Relaxed structures from a DFT study of an adlayer of Cp on Mo/N-terminated β-Mo2N(001)

They can include metastable forms and reference structures, such as a clean host or a free molecule. Learned potentials proposed many of the starting structures, and made any amorphous part.

A slab (C5H5Mo72N36), relaxed in rev-vdW-DF2 with the first 72 atoms held:
118
Lattice="12.0037 0 0 -3.0009 9.0027 0 0 0 27.5" pbc="T T F"
Mo 1.511 1.5 6
Mo 7.512 1.5 6
Mo -1.49 4.501 6
Mo 4.511 4.501 6
Mo 1.51 7.502 6
Mo 7.512 7.502 6
N 0.01 0 6.094
N 6.012 0 6.094
N 3.011 3.001 6.094
N 9.013 3.001 6.094
N 0.01 6.002 6.094
N 6.012 6.002 6.094
Mo 4.511 1.5 6.189
Mo 10.513 1.5 6.189
Mo 1.511 4.501 6.189
Mo 7.512 4.501 6.189
Mo -1.49 7.502 6.189
Mo 4.511 7.502 6.189
Mo 3.011 0 7.997
Mo 9.013 0 7.997
Mo 0.01 3.001 7.997
Mo 6.012 3.001 7.997
Mo 3.011 6.002 7.997
Mo 9.013 6.002 7.997
N 1.511 1.5 8.091
N 7.512 1.5 8.091
N -1.49 4.501 8.091
N 4.511 4.501 8.091
N 1.51 7.502 8.091
N 7.512 7.502 8.091
Mo 0.01 0 8.185
Mo 6.012 0 8.185
Mo 3.011 3.001 8.185
Mo 9.013 3.001 8.185
Mo 0.01 6.002 8.185
Mo 6.012 6.002 8.185
Mo 4.511 1.5 9.993
Mo 10.513 1.5 9.993
Mo 1.511 4.501 9.993
Mo 7.512 4.501 9.993
Mo -1.49 7.502 9.993
Mo 4.511 7.502 9.993
N 3.011 0 10.088
N 9.013 0 10.088
N 0.01 3.001 10.088
N 6.012 3.001 10.088
N 3.011 6.002 10.088
N 9.013 6.002 10.088
Mo 1.511 1.5 10.182
Mo 7.512 1.5 10.182
Mo -1.49 4.501 10.182
Mo 4.511 4.501 10.182
Mo 1.51 7.502 10.182
Mo 7.512 7.502 10.182
Mo 0.01 0 11.99
Mo 6.012 0 11.99
Mo 3.011 3.001 11.99
Mo 9.013 3.001 11.99
Mo 0.01 6.002 11.99
Mo 6.012 6.002 11.99
N 4.511 1.5 12.084
N 10.513 1.5 12.084
N 1.511 4.501 12.084
N 7.512 4.501 12.084
N -1.49 7.502 12.084
N 4.511 7.502 12.084
Mo 3.011 0 12.178
Mo 9.013 0 12.178
Mo 0.01 3.001 12.178
Mo 6.012 3.001 12.178
Mo 3.011 6.002 12.178
Mo 9.013 6.002 12.178
N 6.002 0.006 14.038
N 6.019 5.994 14.044
N 3.006 3.007 14.061
N 9.024 2.987 14.057
N 0.01 6.004 14.058
Mo 1.515 7.525 14.144
Mo 7.507 7.499 14.142
N -2.994 9 14.056
Mo 1.499 1.516 14.159
Mo 7.501 1.475 14.157
Mo -1.481 4.493 14.16
Mo 4.52 4.514 14.166
Mo 4.498 7.504 14.24
Mo 4.523 1.512 14.265
Mo 10.537 1.512 14.26
Mo 1.475 4.478 14.253
Mo 7.511 4.484 14.254
Mo -1.487 7.504 14.258
Mo 2.978 0.007 15.975
Mo 0.004 2.995 15.982
Mo 6.015 3.025 15.991
Mo 9.018 3.036 16.048
Mo 9.025 5.99 15.981
Mo 3.033 6.063 16.01
Mo 0.074 0.02 16.05
Mo 3.011 2.992 16.052
Mo -0.033 5.976 16.054
Mo 5.981 6.053 16.076
Mo 3.085 8.917 16.142
Mo 5.963 8.944 16.089
N 7.505 1.55 16.255
N 4.502 4.498 16.302
N 1.418 7.522 16.252
N 7.605 7.499 16.252
N 1.513 1.538 16.358
N -1.486 4.48 16.357
C 3.762 7.377 17.835
C 5.239 7.361 17.824
H 3.186 6.437 18.101
H 5.791 6.435 18.18
C 5.677 8.634 18.414
C 3.344 8.625 18.48
C 7.519 0.328 18.83
H 6.678 8.827 18.801
H 2.355 8.825 18.888
H 7.529 1.296 19.331

A slab (C5H5Mo72N36), relaxed in rev-vdW-DF2 with the first 72 atoms held:
118
Lattice="12.0037 0 0 -3.0009 9.0027 0 0 0 27.5" pbc="T T F"
Mo 1.511 1.5 6
Mo 7.512 1.5 6
Mo -1.49 4.501 6
Mo 4.511 4.501 6
Mo 1.51 7.502 6
Mo 7.512 7.502 6
N 0.01 0 6.094
N 6.012 0 6.094
N 3.011 3.001 6.094
N 9.013 3.001 6.094
N 0.01 6.002 6.094
N 6.012 6.002 6.094
Mo 4.511 1.5 6.189
Mo 10.513 1.5 6.189
Mo 1.511 4.501 6.189
Mo 7.512 4.501 6.189
Mo -1.49 7.502 6.189
Mo 4.511 7.502 6.189
Mo 3.011 0 7.997
Mo 9.013 0 7.997
Mo 0.01 3.001 7.997
Mo 6.012 3.001 7.997
Mo 3.011 6.002 7.997
Mo 9.013 6.002 7.997
N 1.511 1.5 8.091
N 7.512 1.5 8.091
N -1.49 4.501 8.091
N 4.511 4.501 8.091
N 1.51 7.502 8.091
N 7.512 7.502 8.091
Mo 0.01 0 8.185
Mo 6.012 0 8.185
Mo 3.011 3.001 8.185
Mo 9.013 3.001 8.185
Mo 0.01 6.002 8.185
Mo 6.012 6.002 8.185
Mo 4.511 1.5 9.993
Mo 10.513 1.5 9.993
Mo 1.511 4.501 9.993
Mo 7.512 4.501 9.993
Mo -1.49 7.502 9.993
Mo 4.511 7.502 9.993
N 3.011 0 10.088
N 9.013 0 10.088
N 0.01 3.001 10.088
N 6.012 3.001 10.088
N 3.011 6.002 10.088
N 9.013 6.002 10.088
Mo 1.511 1.5 10.182
Mo 7.512 1.5 10.182
Mo -1.49 4.501 10.182
Mo 4.511 4.501 10.182
Mo 1.51 7.502 10.182
Mo 7.512 7.502 10.182
Mo 0.01 0 11.99
Mo 6.012 0 11.99
Mo 3.011 3.001 11.99
Mo 9.013 3.001 11.99
Mo 0.01 6.002 11.99
Mo 6.012 6.002 11.99
N 4.511 1.5 12.084
N 10.513 1.5 12.084
N 1.511 4.501 12.084
N 7.512 4.501 12.084
N -1.49 7.502 12.084
N 4.511 7.502 12.084
Mo 3.011 0 12.178
Mo 9.013 0 12.178
Mo 0.01 3.001 12.178
Mo 6.012 3.001 12.178
Mo 3.011 6.002 12.178
Mo 9.013 6.002 12.178
N 0.014 0.007 14.038
N 9.01 3.007 14.042
N 6.012 0.004 14.058
Mo 1.506 1.496 14.126
Mo 7.506 1.519 14.142
N 3.015 3.007 14.055
Mo -1.498 4.5 14.145
N 0.014 6.001 14.06
N 6.001 6.017 14.059
Mo 4.502 4.507 14.162
Mo 1.516 7.493 14.161
Mo 7.511 7.526 14.152
Mo 4.521 1.511 14.264
Mo 10.534 1.506 14.272
Mo 1.532 4.521 14.257
Mo 7.502 4.512 14.254
Mo -1.505 7.5 14.269
Mo 4.499 7.502 14.266
Mo 9.079 0.075 16.046
Mo -0.037 2.931 16.013
Mo 3.033 3.009 16.049
Mo 6.007 3.013 15.985
Mo 3.009 6.009 15.98
Mo 5.997 5.96 16.05
Mo 9.009 5.981 15.984
Mo 0.032 9 15.971
Mo 9.019 2.989 16.083
Mo 0.002 6.03 16.052
Mo 2.968 8.987 16.054
Mo 9.009 8.966 16.111
N 1.556 1.477 16.226
N 7.441 1.508 16.262
N -1.485 4.524 16.273
N 7.497 7.437 16.254
N 4.491 4.508 16.352
N 1.509 7.483 16.354
C 9.818 1.913 17.977
C 11.251 2.169 18.111
C 9.559 0.506 18.272
H 9.058 2.698 18.259
C -0.151 0.891 18.475
H -0.392 3.118 18.534
C 7.853 8.927 18.57
H 8.637 0.151 18.739
H 0.889 0.751 18.766
H 8.007 7.896 18.886

A slab (C5H5Mo72N36), relaxed in rev-vdW-DF2 with the first 72 atoms held:
118
Lattice="12.0037 0 0 -3.0009 9.0027 0 0 0 27.5" pbc="T T F"
Mo 1.511 1.5 6
Mo 7.512 1.5 6
Mo -1.49 4.501 6
Mo 4.511 4.501 6
Mo 1.51 7.502 6
Mo 7.512 7.502 6
N 0.01 0 6.094
N 6.012 0 6.094
N 3.011 3.001 6.094
N 9.013 3.001 6.094
N 0.01 6.002 6.094
N 6.012 6.002 6.094
Mo 4.511 1.5 6.189
Mo 10.513 1.5 6.189
Mo 1.511 4.501 6.189
Mo 7.512 4.501 6.189
Mo -1.49 7.502 6.189
Mo 4.511 7.502 6.189
Mo 3.011 0 7.997
Mo 9.013 0 7.997
Mo 0.01 3.001 7.997
Mo 6.012 3.001 7.997
Mo 3.011 6.002 7.997
Mo 9.013 6.002 7.997
N 1.511 1.5 8.091
N 7.512 1.5 8.091
N -1.49 4.501 8.091
N 4.511 4.501 8.091
N 1.51 7.502 8.091
N 7.512 7.502 8.091
Mo 0.01 0 8.185
Mo 6.012 0 8.185
Mo 3.011 3.001 8.185
Mo 9.013 3.001 8.185
Mo 0.01 6.002 8.185
Mo 6.012 6.002 8.185
Mo 4.511 1.5 9.993
Mo 10.513 1.5 9.993
Mo 1.511 4.501 9.993
Mo 7.512 4.501 9.993
Mo -1.49 7.502 9.993
Mo 4.511 7.502 9.993
N 3.011 0 10.088
N 9.013 0 10.088
N 0.01 3.001 10.088
N 6.012 3.001 10.088
N 3.011 6.002 10.088
N 9.013 6.002 10.088
Mo 1.511 1.5 10.182
Mo 7.512 1.5 10.182
Mo -1.49 4.501 10.182
Mo 4.511 4.501 10.182
Mo 1.51 7.502 10.182
Mo 7.512 7.502 10.182
Mo 0.01 0 11.99
Mo 6.012 0 11.99
Mo 3.011 3.001 11.99
Mo 9.013 3.001 11.99
Mo 0.01 6.002 11.99
Mo 6.012 6.002 11.99
N 4.511 1.5 12.084
N 10.513 1.5 12.084
N 1.511 4.501 12.084
N 7.512 4.501 12.084
N -1.49 7.502 12.084
N 4.511 7.502 12.084
Mo 3.011 0 12.178
Mo 9.013 0 12.178
Mo 0.01 3.001 12.178
Mo 6.012 3.001 12.178
Mo 3.011 6.002 12.178
Mo 9.013 6.002 12.178
N 9.008 2.994 14.038
N -2.989 8.997 14.042
Mo 1.518 1.482 14.142
Mo 7.517 1.505 14.126
N 3.01 2.997 14.058
N 0.021 5.986 14.059
N 6.007 6.002 14.06
Mo 7.52 7.503 14.145
N 3.006 8.997 14.055
Mo -1.49 4.478 14.152
Mo 4.505 4.511 14.161
Mo 1.52 7.496 14.161
Mo 4.502 1.491 14.264
Mo 10.491 1.496 14.272
Mo 1.523 4.503 14.266
Mo 7.527 4.504 14.27
Mo -1.481 7.492 14.254
Mo 4.489 7.483 14.256
Mo 9.06 0.071 16.014
Mo -0.057 2.927 16.047
Mo 5.99 3.004 15.971
Mo 0.024 6.045 16.049
Mo 3.012 5.995 15.98
Mo 9.016 6.023 15.984
Mo 0.015 8.992 15.985
Mo 2.988 8.996 16.049
Mo 0.003 0.015 16.082
Mo 3.055 3.018 16.054
Mo 9.017 3.038 16.111
Mo 6.02 5.976 16.052
N 7.468 1.525 16.226
N 1.583 1.494 16.262
N -1.475 4.568 16.254
N 7.508 7.481 16.273
N 4.513 4.523 16.354
N 1.531 7.497 16.352
C 11.214 1.097 17.972
C 9.78 0.836 18.104
H -0.029 0.314 18.256
C -0.535 2.504 18.272
C 9.175 2.111 18.472
H 6.425 8.889 18.532
C 10.171 3.08 18.57
H 0.385 2.862 18.741
H 8.135 2.247 18.765
H 10.014 4.11 18.89

A slab (C10H10Mo72N36), relaxed in rev-vdW-DF2 with the first 72 atoms held:
128
Lattice="12.0037 0 0 -3.0009 9.0027 0 0 0 27.5" pbc="T T F"
Mo 1.511 1.5 6
Mo 7.512 1.5 6
Mo -1.49 4.501 6
Mo 4.511 4.501 6
Mo 1.51 7.502 6
Mo 7.512 7.502 6
N 0.01 0 6.094
N 6.012 0 6.094
N 3.011 3.001 6.094
N 9.013 3.001 6.094
N 0.01 6.002 6.094
N 6.012 6.002 6.094
Mo 4.511 1.5 6.189
Mo 10.513 1.5 6.189
Mo 1.511 4.501 6.189
Mo 7.512 4.501 6.189
Mo -1.49 7.502 6.189
Mo 4.511 7.502 6.189
Mo 3.011 0 7.997
Mo 9.013 0 7.997
Mo 0.01 3.001 7.997
Mo 6.012 3.001 7.997
Mo 3.011 6.002 7.997
Mo 9.013 6.002 7.997
N 1.511 1.5 8.091
N 7.512 1.5 8.091
N -1.49 4.501 8.091
N 4.511 4.501 8.091
N 1.51 7.502 8.091
N 7.512 7.502 8.091
Mo 0.01 0 8.185
Mo 6.012 0 8.185
Mo 3.011 3.001 8.185
Mo 9.013 3.001 8.185
Mo 0.01 6.002 8.185
Mo 6.012 6.002 8.185
Mo 4.511 1.5 9.993
Mo 10.513 1.5 9.993
Mo 1.511 4.501 9.993
Mo 7.512 4.501 9.993
Mo -1.49 7.502 9.993
Mo 4.511 7.502 9.993
N 3.011 0 10.088
N 9.013 0 10.088
N 0.01 3.001 10.088
N 6.012 3.001 10.088
N 3.011 6.002 10.088
N 9.013 6.002 10.088
Mo 1.511 1.5 10.182
Mo 7.512 1.5 10.182
Mo -1.49 4.501 10.182
Mo 4.511 4.501 10.182
Mo 1.51 7.502 10.182
Mo 7.512 7.502 10.182
Mo 0.01 0 11.99
Mo 6.012 0 11.99
Mo 3.011 3.001 11.99
Mo 9.013 3.001 11.99
Mo 0.01 6.002 11.99
Mo 6.012 6.002 11.99
N 4.511 1.5 12.084
N 10.513 1.5 12.084
N 1.511 4.501 12.084
N 7.512 4.501 12.084
N -1.49 7.502 12.084
N 4.511 7.502 12.084
Mo 3.011 0 12.178
Mo 9.013 0 12.178
Mo 0.01 3.001 12.178
Mo 6.012 3.001 12.178
Mo 3.011 6.002 12.178
Mo 9.013 6.002 12.178
N -0.002 0.006 14.047
N 6.005 0 14.035
N 0.017 6 14.041
N 6.025 6 14.043
N 3.019 2.996 14.056
N 9.018 3.006 14.051
Mo 1.509 7.511 14.11
Mo 7.528 7.508 14.112
Mo 1.471 1.499 14.162
Mo 7.48 1.485 14.154
Mo -1.476 4.513 14.16
Mo 1.471 4.455 14.23
Mo 4.532 4.523 14.169
Mo -1.486 7.518 14.237
Mo 4.496 7.504 14.238
Mo 4.556 1.54 14.253
Mo 10.547 1.522 14.252
Mo 7.485 4.468 14.256
Mo 0.018 3.016 15.978
Mo 3.028 3.039 16.038
Mo 6.015 3.028 15.983
Mo 9.009 2.962 16.031
Mo 3.014 6.066 16.006
Mo -0.045 8.975 15.984
Mo -0.096 5.965 16.074
Mo 5.929 6.034 16.067
Mo 9.076 6.06 16.083
Mo 3.103 8.946 16.128
Mo 5.952 8.941 16.079
Mo -2.824 8.98 16.145
N 1.443 7.511 16.186
N 7.556 7.518 16.175
N 1.535 1.611 16.306
N 7.483 1.55 16.272
N 10.484 4.395 16.311
N 4.501 4.502 16.333
C -1.353 6.769 17.791
C 3.751 7.369 17.821
C 5.231 7.398 17.819
C -1.362 8.246 17.82
H -0.411 6.212 18.129
H 3.202 6.413 18.09
H -0.412 8.813 18.071
H 5.808 6.494 18.183
C 9.406 6.328 18.429
C 5.618 8.697 18.398
C 3.289 8.599 18.468
C -2.587 8.659 18.517
C 7.434 0.346 18.815
H 9.224 5.319 18.801
H 6.608 8.96 18.763
H 0.238 0.642 18.945
C 8.74 7.478 18.904
H 2.286 8.772 18.855
H 7.407 1.321 19.301
H 7.825 7.447 19.494

A slab (C10H10Mo72N36), relaxed in rev-vdW-DF2 with the first 72 atoms held:
128
Lattice="12.0037 0 0 -3.0009 9.0027 0 0 0 27.5" pbc="T T F"
Mo 1.511 1.5 6
Mo 7.512 1.5 6
Mo -1.49 4.501 6
Mo 4.511 4.501 6
Mo 1.51 7.502 6
Mo 7.512 7.502 6
N 0.01 0 6.094
N 6.012 0 6.094
N 3.011 3.001 6.094
N 9.013 3.001 6.094
N 0.01 6.002 6.094
N 6.012 6.002 6.094
Mo 4.511 1.5 6.189
Mo 10.513 1.5 6.189
Mo 1.511 4.501 6.189
Mo 7.512 4.501 6.189
Mo -1.49 7.502 6.189
Mo 4.511 7.502 6.189
Mo 3.011 0 7.997
Mo 9.013 0 7.997
Mo 0.01 3.001 7.997
Mo 6.012 3.001 7.997
Mo 3.011 6.002 7.997
Mo 9.013 6.002 7.997
N 1.511 1.5 8.091
N 7.512 1.5 8.091
N -1.49 4.501 8.091
N 4.511 4.501 8.091
N 1.51 7.502 8.091
N 7.512 7.502 8.091
Mo 0.01 0 8.185
Mo 6.012 0 8.185
Mo 3.011 3.001 8.185
Mo 9.013 3.001 8.185
Mo 0.01 6.002 8.185
Mo 6.012 6.002 8.185
Mo 4.511 1.5 9.993
Mo 10.513 1.5 9.993
Mo 1.511 4.501 9.993
Mo 7.512 4.501 9.993
Mo -1.49 7.502 9.993
Mo 4.511 7.502 9.993
N 3.011 0 10.088
N 9.013 0 10.088
N 0.01 3.001 10.088
N 6.012 3.001 10.088
N 3.011 6.002 10.088
N 9.013 6.002 10.088
Mo 1.511 1.5 10.182
Mo 7.512 1.5 10.182
Mo -1.49 4.501 10.182
Mo 4.511 4.501 10.182
Mo 1.51 7.502 10.182
Mo 7.512 7.502 10.182
Mo 0.01 0 11.99
Mo 6.012 0 11.99
Mo 3.011 3.001 11.99
Mo 9.013 3.001 11.99
Mo 0.01 6.002 11.99
Mo 6.012 6.002 11.99
N 4.511 1.5 12.084
N 10.513 1.5 12.084
N 1.511 4.501 12.084
N 7.512 4.501 12.084
N -1.49 7.502 12.084
N 4.511 7.502 12.084
Mo 3.011 0 12.178
Mo 9.013 0 12.178
Mo 0.01 3.001 12.178
Mo 6.012 3.001 12.178
Mo 3.011 6.002 12.178
Mo 9.013 6.002 12.178
N 0.022 0 14.044
Mo 1.511 1.5 14.037
N 3 3.001 14.043
N 8.999 3.007 14.039
N 3.025 8.996 14.038
Mo 7.513 1.5 14.103
N 0.011 6.002 14.06
N 6.012 6.002 14.063
Mo 4.498 1.498 14.237
Mo 10.527 1.504 14.237
Mo 4.484 4.476 14.181
Mo 10.483 4.506 14.166
Mo 1.541 7.498 14.166
Mo 7.54 7.528 14.181
Mo 1.562 4.537 14.26
Mo 7.539 4.534 14.253
Mo -1.541 7.467 14.26
Mo 4.486 7.471 14.253
Mo 3.05 0.064 15.974
Mo -0.028 2.936 15.972
Mo 0.011 6.002 16.045
Mo 3.014 6.03 15.992
Mo 6.013 6.002 16.042
Mo 9.011 5.974 15.992
Mo 5.917 0.008 16.063
Mo 11.874 0.031 16.134
Mo 9.068 0.064 16.099
N 1.511 1.5 16.094
Mo 5.958 2.937 16.098
Mo 3.152 2.971 16.135
Mo 9.108 2.994 16.064
N 7.513 1.5 16.169
N -1.465 4.535 16.333
N 4.513 4.585 16.312
N 7.512 7.42 16.313
N 1.486 7.468 16.333
C 5.228 1.329 17.814
C 3.751 1.355 17.814
C 11.277 1.649 17.811
C 9.8 1.675 17.817
H 3.172 0.413 18.066
H -0.147 2.592 18.059
H 5.772 0.394 18.163
H 9.258 2.61 18.168
C 9.357 0.412 18.424
C 5.674 2.591 18.42
C 11.694 0.407 18.469
C 3.337 2.598 18.471
H 8.36 0.221 18.822
H 6.672 2.781 18.815
C 4.516 3.292 18.833
C 7.516 8.716 18.835
H 0.681 0.201 18.871
H 2.347 2.806 18.877
H 4.528 4.262 19.331
H 7.507 7.746 19.333

A slab (C10H10Mo72N36), relaxed in rev-vdW-DF2 with the first 72 atoms held:
128
Lattice="12.0037 0 0 -3.0009 9.0027 0 0 0 27.5" pbc="T T F"
Mo 1.511 1.5 6
Mo 7.512 1.5 6
Mo -1.49 4.501 6
Mo 4.511 4.501 6
Mo 1.51 7.502 6
Mo 7.512 7.502 6
N 0.01 0 6.094
N 6.012 0 6.094
N 3.011 3.001 6.094
N 9.013 3.001 6.094
N 0.01 6.002 6.094
N 6.012 6.002 6.094
Mo 4.511 1.5 6.189
Mo 10.513 1.5 6.189
Mo 1.511 4.501 6.189
Mo 7.512 4.501 6.189
Mo -1.49 7.502 6.189
Mo 4.511 7.502 6.189
Mo 3.011 0 7.997
Mo 9.013 0 7.997
Mo 0.01 3.001 7.997
Mo 6.012 3.001 7.997
Mo 3.011 6.002 7.997
Mo 9.013 6.002 7.997
N 1.511 1.5 8.091
N 7.512 1.5 8.091
N -1.49 4.501 8.091
N 4.511 4.501 8.091
N 1.51 7.502 8.091
N 7.512 7.502 8.091
Mo 0.01 0 8.185
Mo 6.012 0 8.185
Mo 3.011 3.001 8.185
Mo 9.013 3.001 8.185
Mo 0.01 6.002 8.185
Mo 6.012 6.002 8.185
Mo 4.511 1.5 9.993
Mo 10.513 1.5 9.993
Mo 1.511 4.501 9.993
Mo 7.512 4.501 9.993
Mo -1.49 7.502 9.993
Mo 4.511 7.502 9.993
N 3.011 0 10.088
N 9.013 0 10.088
N 0.01 3.001 10.088
N 6.012 3.001 10.088
N 3.011 6.002 10.088
N 9.013 6.002 10.088
Mo 1.511 1.5 10.182
Mo 7.512 1.5 10.182
Mo -1.49 4.501 10.182
Mo 4.511 4.501 10.182
Mo 1.51 7.502 10.182
Mo 7.512 7.502 10.182
Mo 0.01 0 11.99
Mo 6.012 0 11.99
Mo 3.011 3.001 11.99
Mo 9.013 3.001 11.99
Mo 0.01 6.002 11.99
Mo 6.012 6.002 11.99
N 4.511 1.5 12.084
N 10.513 1.5 12.084
N 1.511 4.501 12.084
N 7.512 4.501 12.084
N -1.49 7.502 12.084
N 4.511 7.502 12.084
Mo 3.011 0 12.178
Mo 9.013 0 12.178
Mo 0.01 3.001 12.178
Mo 6.012 3.001 12.178
Mo 3.011 6.002 12.178
Mo 9.013 6.002 12.178
N 0.005 0.004 14.039
N 6.006 0.004 14.039
N 3.018 3.006 14.047
N 9.019 3.005 14.047
N 0.02 6.003 14.046
N 6.023 6.004 14.046
Mo 1.471 1.494 14.142
Mo 7.472 1.494 14.143
Mo 1.523 7.505 14.141
Mo 7.525 7.505 14.141
Mo 4.551 1.529 14.246
Mo 10.553 1.529 14.247
Mo -1.48 4.521 14.154
Mo 1.482 4.465 14.243
Mo 4.522 4.522 14.154
Mo 7.484 4.465 14.243
Mo -1.487 7.52 14.24
Mo 4.515 7.52 14.24
Mo 0.023 3.029 15.971
Mo 3.013 2.978 16.027
Mo 6.025 3.03 15.971
Mo 9.016 2.978 16.027
Mo -0.039 8.967 15.995
Mo 5.963 8.968 15.996
Mo -0.106 5.983 16.077
Mo 5.895 5.981 16.077
Mo 3.039 6.07 16.085
Mo 9.041 6.07 16.085
Mo -2.867 8.954 16.14
Mo 3.137 8.957 16.14
N 1.469 7.509 16.213
N 7.47 7.508 16.213
N 1.495 1.571 16.28
N 7.498 1.573 16.281
N 4.479 4.421 16.301
N 10.482 4.421 16.3
C -1.382 6.774 17.825
C 4.619 6.774 17.826
C -1.371 8.248 17.842
C 4.631 8.248 17.843
H -0.422 8.813 18.09
H 5.581 8.813 18.092
H -0.462 6.199 18.169
H 5.54 6.199 18.17
C 3.34 6.355 18.416
C 9.342 6.354 18.415
C -2.612 8.685 18.489
C 3.39 8.686 18.49
H 3.128 5.356 18.795
H 9.131 5.355 18.795
C 2.665 7.524 18.84
C 8.667 7.524 18.84
H 0.201 0.678 18.888
H 6.204 0.679 18.889
H 1.701 7.529 19.349
H 7.704 7.529 19.35

A slab (C10H10Mo72N36), relaxed in rev-vdW-DF2 with the first 72 atoms held:
128
Lattice="12.0037 0 0 -3.0009 9.0027 0 0 0 27.5" pbc="T T F"
Mo 1.511 1.5 6
Mo 7.512 1.5 6
Mo -1.49 4.501 6
Mo 4.511 4.501 6
Mo 1.51 7.502 6
Mo 7.512 7.502 6
N 0.01 0 6.094
N 6.012 0 6.094
N 3.011 3.001 6.094
N 9.013 3.001 6.094
N 0.01 6.002 6.094
N 6.012 6.002 6.094
Mo 4.511 1.5 6.189
Mo 10.513 1.5 6.189
Mo 1.511 4.501 6.189
Mo 7.512 4.501 6.189
Mo -1.49 7.502 6.189
Mo 4.511 7.502 6.189
Mo 3.011 0 7.997
Mo 9.013 0 7.997
Mo 0.01 3.001 7.997
Mo 6.012 3.001 7.997
Mo 3.011 6.002 7.997
Mo 9.013 6.002 7.997
N 1.511 1.5 8.091
N 7.512 1.5 8.091
N -1.49 4.501 8.091
N 4.511 4.501 8.091
N 1.51 7.502 8.091
N 7.512 7.502 8.091
Mo 0.01 0 8.185
Mo 6.012 0 8.185
Mo 3.011 3.001 8.185
Mo 9.013 3.001 8.185
Mo 0.01 6.002 8.185
Mo 6.012 6.002 8.185
Mo 4.511 1.5 9.993
Mo 10.513 1.5 9.993
Mo 1.511 4.501 9.993
Mo 7.512 4.501 9.993
Mo -1.49 7.502 9.993
Mo 4.511 7.502 9.993
N 3.011 0 10.088
N 9.013 0 10.088
N 0.01 3.001 10.088
N 6.012 3.001 10.088
N 3.011 6.002 10.088
N 9.013 6.002 10.088
Mo 1.511 1.5 10.182
Mo 7.512 1.5 10.182
Mo -1.49 4.501 10.182
Mo 4.511 4.501 10.182
Mo 1.51 7.502 10.182
Mo 7.512 7.502 10.182
Mo 0.01 0 11.99
Mo 6.012 0 11.99
Mo 3.011 3.001 11.99
Mo 9.013 3.001 11.99
Mo 0.01 6.002 11.99
Mo 6.012 6.002 11.99
N 4.511 1.5 12.084
N 10.513 1.5 12.084
N 1.511 4.501 12.084
N 7.512 4.501 12.084
N -1.49 7.502 12.084
N 4.511 7.502 12.084
Mo 3.011 0 12.178
Mo 9.013 0 12.178
Mo 0.01 3.001 12.178
Mo 6.012 3.001 12.178
Mo 3.011 6.002 12.178
Mo 9.013 6.002 12.178
N 6.024 0 14.043
Mo 7.512 1.501 14.039
N 2.998 3.007 14.038
N 9.001 3.001 14.043
N -2.977 8.996 14.038
Mo 1.51 1.501 14.101
N 0.01 6.002 14.062
N 6.012 6.002 14.06
Mo 4.526 1.504 14.237
Mo 10.498 1.496 14.237
Mo 4.482 4.504 14.167
Mo 10.485 4.476 14.18
Mo 1.539 7.527 14.18
Mo 7.542 7.498 14.167
Mo 1.538 4.533 14.253
Mo 7.563 4.536 14.259
Mo -1.517 7.469 14.253
Mo 4.46 7.467 14.26
Mo 9.051 0.063 15.974
Mo 5.972 2.936 15.975
Mo 0.009 6.001 16.041
Mo 3.008 5.973 15.992
Mo 6.011 6.002 16.045
Mo 9.016 6.031 15.992
Mo 5.871 0.029 16.134
Mo 11.918 0.007 16.063
Mo 3.065 0.063 16.098
N 7.512 1.5 16.096
Mo -0.044 2.937 16.098
Mo 3.106 2.992 16.063
Mo 9.152 2.969 16.134
N 1.51 1.499 16.166
N 4.535 4.534 16.334
N -1.49 4.583 16.311
N 1.508 7.418 16.311
N 7.487 7.467 16.334
C 11.227 1.326 17.817
C 9.75 1.354 17.813
C 5.272 1.644 17.812
C 3.795 1.668 17.815
H 9.168 0.413 18.064
H 5.85 2.586 18.065
H 11.77 0.391 18.165
H 3.249 2.6 18.165
C 3.352 0.403 18.421
C -0.333 2.589 18.423
C 5.689 0.401 18.47
C 9.334 2.597 18.469
H 2.356 0.212 18.818
H 0.665 2.779 18.819
C 10.512 3.291 18.833
C 1.512 8.707 18.832
H 6.68 0.194 18.873
H 8.344 2.805 18.872
H 10.525 4.261 19.331
H 1.501 7.737 19.329
